Relaxed structures from a DFT study of the gas-phase oxidative addition Ir(acac)(CO) + HCl → IrH(acac)Cl(CO); acac: acetylacetonate

They can include metastable forms and fragments. Learned potentials proposed many of the starting structures.

A free molecule (6 C, 1 Cl, 8 H, 1 Ir and 3 O atoms, singlet), relaxed in ωB97X-D3(BJ):
19
pbc="F F F"
Ir 1.502 0.354 1.446
C 0.528 -1.257 -2.453
H 1.281 -0.677 -3.008
H 0.936 -2.27 -2.31
H -0.397 -1.316 -3.04
C 0.312 -0.619 -1.105
O 1.37 -0.53 -0.396
C -0.974 -0.198 -0.729
H -1.776 -0.341 -1.453
C -1.321 0.341 0.518
C -2.757 0.678 0.82
H -2.825 1.746 1.078
H -3.427 0.457 -0.021
H -3.077 0.11 1.707
O -0.513 0.581 1.479
C 3.335 0.106 1.522
O 4.464 -0.036 1.571
Cl 1.508 1.179 3.588
H 1.831 1.691 0.788

The reactants' complex (6 C, 1 Cl, 8 H, 1 Ir and 3 O atoms, singlet), relaxed in ωB97X-D3(BJ):
19
pbc="F F F"
Ir -0.346 2.012 -0.419
C -0.557 -2.072 -1.861
H -0.296 -3.039 -1.414
H 0.024 -1.931 -2.787
H -1.623 -2.074 -2.137
C -0.289 -0.916 -0.93
O -0.581 0.237 -1.409
C 0.236 -1.151 0.343
H 0.434 -2.187 0.615
C 0.536 -0.171 1.314
C 1.109 -0.596 2.643
H 2.109 -0.15 2.761
H 0.476 -0.202 3.452
H 1.186 -1.688 2.735
O 0.38 1.085 1.198
C -0.172 3.637 0.393
O -0.064 4.667 0.901
Cl -1.225 2.858 -2.436
H -1.336 1.681 -2.965
